Relaxed crystal structures

CrCoB (Pnma), no spin, relaxed in r2SCAN:
{"group": "Pnma", "cell": {"a": 5.502, "b": 3.065, "c": 6.272}, "sites": [["Cr", "4c", 0.026, 0.25, 0.6661], ["Co", "4c", 0.1477, 0.25, 0.0601], ["B", "4c", 0.7707, 0.25, 0.1314]]}
